Relaxed surfaces of LaHf2NaS6 (C2/m)

Miller indices refer to the conventional cell with roughly a = 6.6 Å, b = 11.4 Å, c = 7.2 Å, beta = 110.8°. A slab's termination, or an adsorbate's site, needn't be the most stable one. Unless it was free, the lattice is the bulk crystal's, which may come from another functional.

A (001) slab (8 Hf, 4 La, 4 Na and 24 S atoms), relaxed in r2SCAN with the first 14 atoms held:
40
Lattice="6.6798 0 0 -0.1625 11.662 0 0 0 29.1171" pbc="T T F"
S 5.421 2.145 12.625
S 2.085 3.671 12.627
S 5.717 5.802 12.627
S 2 7.976 12.625
S 5.343 9.502 12.627
S 2.296 11.633 12.627
Na 4.379 3.922 14.559
Na 0.958 9.753 14.559
S 3.041 2.042 16.49
S -0.007 4.173 16.49
S 3.336 5.699 16.492
S 6.299 7.873 16.49
S 3.252 10.004 16.49
S -0.085 11.53 16.492
Na 5.619 1.827 8.131
S 4.235 0.04 9.742
S 1.173 2.139 9.747
S 4.51 3.679 9.745
S 4.456 8.013 9.749
S 0.775 5.83 9.755
S 1.095 9.538 9.763
La 3.255 5.857 11.123
Hf 3.304 1.935 11.223
Hf -0.042 3.93 11.212
Hf 6.569 7.79 11.154
Hf 3.194 9.689 11.167
La 6.516 11.644 11.254
Hf 2.195 0.078 17.894
La 5.5 2.03 17.863
Hf 2.143 3.985 17.95
Hf 5.379 9.744 17.905
Hf 5.447 5.885 17.963
La 2.082 7.818 17.994
S 1.264 1.972 19.375
S 4.242 4.136 19.354
S 0.88 5.661 19.368
S 4.561 7.844 19.362
S 0.826 9.995 19.372
S 4.163 11.536 19.37
Na 6.559 0.185 20.986

A (011) slab (8 Hf, 4 La, 4 Na and 24 S atoms), relaxed in r2SCAN with the first 16 atoms held:
40
Lattice="6.7605 0 0 -2.3334 13.3485 0 0 0 26.8444" pbc="T T F"
S -1.064 12.257 11.364
S -0.222 5.832 11.79
Na 2.214 1.701 11.968
La 1.047 8.375 11.968
S 2.316 10.919 12.146
S 3.158 4.493 12.572
Hf 4.427 6.71 12.942
S -1.44 9.1 13.208
S 0.154 2.677 13.637
Hf 1.047 5.067 13.903
S 2.316 7.283 14.272
S 3.158 0.858 14.698
La 4.427 3.402 14.876
Na 3.26 10.076 14.876
S 5.696 5.945 15.055
S 4.205 12.869 15.481
S 5.311 2.312 7.555
S 0.266 12.749 7.885
Hf 3.437 1.5 8.697
S 3.24 10.935 8.893
La 0.016 0.182 8.965
S 1.538 2.669 9.442
Na -0.634 4.345 9.4
S -0.17 9.496 9.645
Hf 1.065 11.606 10.094
S 4.461 0.628 10.674
S 3.55 7.666 10.75
Hf 4.44 10.068 10.939
Hf 1.034 1.709 15.906
S 1.924 4.111 16.095
S 1.013 11.149 16.17
Hf 4.409 0.171 16.751
S 5.644 2.281 17.199
Na -0.653 7.432 17.444
S 3.936 9.107 17.402
La -1.303 11.595 17.879
S 2.234 0.842 17.952
Hf 2.037 10.277 18.147
S 2.874 12.376 18.959
S 0.163 9.465 19.29

A (100) slab (8 Hf, 4 La, 4 Na and 24 S atoms), relaxed in r2SCAN:
40
Lattice="7.1311 0 0 0 11.5227 0 0 0 28.5621" pbc="T T F"
S 6.747 2.305 7.788
S 6.747 9.217 7.788
S 5.769 5.761 8.236
La 6.934 0 9.272
Hf 6.743 3.891 9.525
Hf 6.743 7.632 9.525
Na 3.571 5.761 9.766
S 1.051 5.761 10.54
S 0.829 2.097 11.108
S 0.829 9.426 11.108
S 4.921 3.688 11.16
S 4.921 7.835 11.16
S 4.936 0 11.332
Na 2.351 0 12.544
Hf 6.047 1.903 12.679
Hf 6.047 9.619 12.679
La 6.276 5.761 12.776
S 7.002 0 14.07
S 3.943 2.151 14.188
S 3.943 9.372 14.188
S 7.001 3.61 14.374
S 7.001 7.912 14.374
S 3.943 5.761 14.492
La 4.668 0 15.786
Hf 4.897 3.858 15.883
Hf 4.897 7.665 15.883
Na 1.462 5.761 16.018
S 6.008 5.761 17.23
S 6.023 2.073 17.402
S 6.023 9.449 17.402
S 2.984 3.665 17.454
S 2.984 7.858 17.454
S 2.762 0 18.022
Na 0.242 0 18.796
Hf 4.201 1.87 19.037
Hf 4.201 9.653 19.037
La 4.01 5.761 19.29
S 5.175 0 20.327
S 4.197 3.456 20.775
S 4.197 8.067 20.775

A (20-1) slab (16 Hf, 8 La, 8 Na and 48 S atoms), relaxed in r2SCAN with the first 30 atoms held:
80
Lattice="8.9273 0 0 2.9821 17.6039 0 0 0 29.0008" pbc="T T F"
S 5.605 4.735 12.168
S 7.096 13.537 12.168
Hf 5.661 2.258 12.83
Hf 3.171 5.205 12.83
La 9.626 8.132 12.83
Hf 7.153 11.059 12.83
Hf 4.662 14.007 12.83
La 11.117 16.934 12.83
S 3.228 2.727 13.493
S 4.719 11.529 13.493
S 9.75 5.481 13.864
S 7.033 8.698 13.864
S 11.241 14.283 13.864
S 8.524 17.5 13.864
Na 6.823 5.764 14.5
Na 8.314 14.566 14.5
S 6.613 2.831 15.137
S 3.895 6.048 15.137
S 8.104 11.633 15.137
S 5.386 14.849 15.137
S -0.001 0 15.508
S 1.491 8.802 15.508
Hf 6.493 0.469 16.171
La 4.02 3.396 16.171
Hf 1.547 6.324 16.171
Hf 7.984 9.271 16.171
La 5.511 12.198 16.171
Hf 3.038 15.126 16.171
S 8.041 6.793 16.833
S 9.532 15.595 16.833
S 8.671 11.851 8.144
S 5.668 15.374 8.135
S 7.166 3.315 8.365
Na 7.323 6.147 8.397
S 4.501 6.512 8.381
S 2.496 9.601 8.946
S 1.002 0.891 8.972
La 4.691 3.942 9.447
La 6.538 13.088 9.398
Hf 7.645 1.366 9.73
Hf 2.669 7.29 9.737
Hf 9.084 10.138 9.7
Hf 4.036 16.074 9.692
S 9.027 7.574 9.96
S 10.472 16.45 10.007
S 6.58 10.302 10.52
S 3.823 13.566 10.528
S 5.087 1.37 10.572
S 2.201 4.799 10.556
Na 3.656 10.688 11.13
Na 2.091 1.68 11.309
S 8.139 2.101 12.001
S 3.438 7.679 12.006
S 9.626 10.896 11.972
S 4.909 16.462 11.968
S 4.015 0.626 17
S 1.3 3.868 17.033
S 5.511 9.434 17.029
S 2.772 12.651 16.995
Na 1.136 1.047 17.692
Na 2.553 9.642 17.871
S 7.068 1.356 18.429
S 4.009 15.531 18.445
S 2.386 6.764 18.472
S 8.557 10.028 18.48
S 4.664 3.881 18.994
S 6.11 12.756 19.04
Hf 4.51 1.36 19.271
Hf 2.173 4.256 19.309
Hf 6.052 10.192 19.3
Hf 3.54 13.041 19.264
La 8.599 7.242 19.603
La 10.445 16.389 19.554
S 2.226 1.836 20.029
S 3.713 10.729 20.055
S 10.636 13.818 20.62
Na 7.814 14.183 20.604
S 7.971 17.016 20.636
S 9.469 4.956 20.866
S 6.466 8.48 20.857

A (20-3) slab (10 Hf, 5 La, 5 Na and 30 S atoms), relaxed in r2SCAN with the first 17 atoms held:
50
Lattice="11.5227 0 0 -5.7614 10.3133 0 0 0 26.0822" pbc="T T F"
Na 5.761 3.8 11.636
S 0 1.537 12.237
S 3.656 1.823 12.481
S 7.867 1.823 12.481
Hf -3.832 10.236 12.741
La 0 10.236 12.741
Hf 3.832 10.236 12.741
S -2.106 8.335 13
S 2.106 8.335 13
S 5.761 8.621 13.244
Na 0 6.359 13.845
S 5.761 4.096 14.446
S -2.106 4.382 14.69
S 2.106 4.382 14.69
La 0 2.481 14.949
Hf 3.832 2.481 14.949
Hf 7.691 2.481 14.949
S 5.761 6.451 7.819
La 0 5.321 8.077
S -2.325 7.022 8.146
S 2.325 7.022 8.146
S 2.069 3.47 8.272
S 9.453 3.47 8.272
Hf 3.885 4.993 8.759
Hf 7.638 4.993 8.759
S 5.761 3.378 9.003
Na 0 1.736 9.4
S 0 9.301 10.044
La 5.761 7.842 10.318
S -3.633 9.679 10.296
S 3.633 9.679 10.296
Hf -1.899 7.706 10.48
Hf 1.899 7.706 10.48
S 0 6.031 10.878
S 3.718 5.858 11.036
S 7.804 5.858 11.036
S 2.092 0.61 15.254
S 9.43 0.61 15.254
S 5.761 0.871 15.449
Na 5.761 8.914 16.06
S 0 6.711 16.628
Hf -1.857 5.117 16.99
Hf 1.857 5.117 16.99
La 5.761 5.164 17.077
S 3.681 3.17 17.422
S 7.841 3.17 17.422
S -3.546 6.766 17.503
S 3.546 6.766 17.503
S 0 3.564 17.77
Na 5.761 1.364 18.076

A (11-2) slab (16 Hf, 8 La, 8 Na and 48 S atoms), relaxed in r2SCAN with the first 34 atoms held:
80
Lattice="11.8134 0 0 1.1516 13.3098 0 0 0 28.9941" pbc="T T F"
S 8.687 0.348 12.092
S 9.263 7.003 12.092
S 4.412 5.357 12.321
Hf 6.913 5.99 12.269
S 4.987 12.012 12.321
Hf 7.488 12.645 12.269
Na 1.659 4.252 12.828
Na 2.235 10.907 12.828
S 10.72 3.147 13.335
S 11.295 9.802 13.335
Hf 8.219 2.513 13.387
Hf 8.794 9.168 13.387
S 5.868 1.5 13.564
S 6.444 8.155 13.564
S 7.402 4.723 14.439
S 7.977 11.378 14.439
La 10.088 5.669 14.497
La 10.663 12.324 14.497
S 0.96 6.615 14.555
S 1.536 13.27 14.555
S 1.918 3.183 15.43
S 2.493 9.838 15.43
Hf 11.381 2.17 15.607
Hf 11.956 8.825 15.607
S 8.88 1.536 15.659
S 9.455 8.191 15.659
Na 6.127 0.431 16.166
Na 6.703 7.086 16.166
Hf 1.449 5.347 16.725
S 3.95 5.981 16.673
Hf 2.025 12.002 16.725
S 4.526 12.636 16.673
S 10.912 4.334 16.902
S 11.488 10.989 16.902
S 2.711 0.904 7.934
S 3.17 7.598 7.945
S 12.358 10.305 7.923
La 1.352 13.059 7.88
S 11.456 2.397 8.365
S 4.069 4.125 8.693
S 4.747 10.818 8.708
Hf 2.595 9.649 9.031
Hf 1.873 3.051 9.202
S 5.715 0.286 10.009
Hf 3.538 6.26 9.974
S 6.154 6.879 10.026
Hf 4.394 12.956 10.054
S 1.266 5.213 10.245
Na 10.791 9.227 10.187
S 2.041 12.103 10.345
Na 10.202 2.468 10.66
La 5.15 2.876 11.043
La 5.668 9.406 11.082
S 2.432 1.869 11.244
S 7.826 3.797 11.234
S 2.824 8.541 11.206
S 8.353 10.429 11.213
S 11.773 0.886 17.76
S 5.354 2.813 17.75
S 12.398 7.563 17.781
S 6.113 9.451 17.789
La 3.27 8.586 17.913
La 2.636 1.806 17.951
Na 9.397 2.215 18.335
S 6.896 5.89 18.649
S 7.671 12.779 18.749
Na 9.96 8.765 18.807
Hf 4.543 5.037 18.94
S 2.071 4.397 18.985
S 2.784 11.114 18.968
Hf 5.399 11.733 19.02
Hf 5.913 1.631 19.792
Hf 6.343 8.344 19.963
S 3.717 0.558 20.301
S 4.191 7.174 20.287
S 8.143 2.286 20.629
S 5.767 10.395 21.049
S 5.075 3.779 21.06
La 7.586 4.934 21.114
S 8.393 7.687 21.071
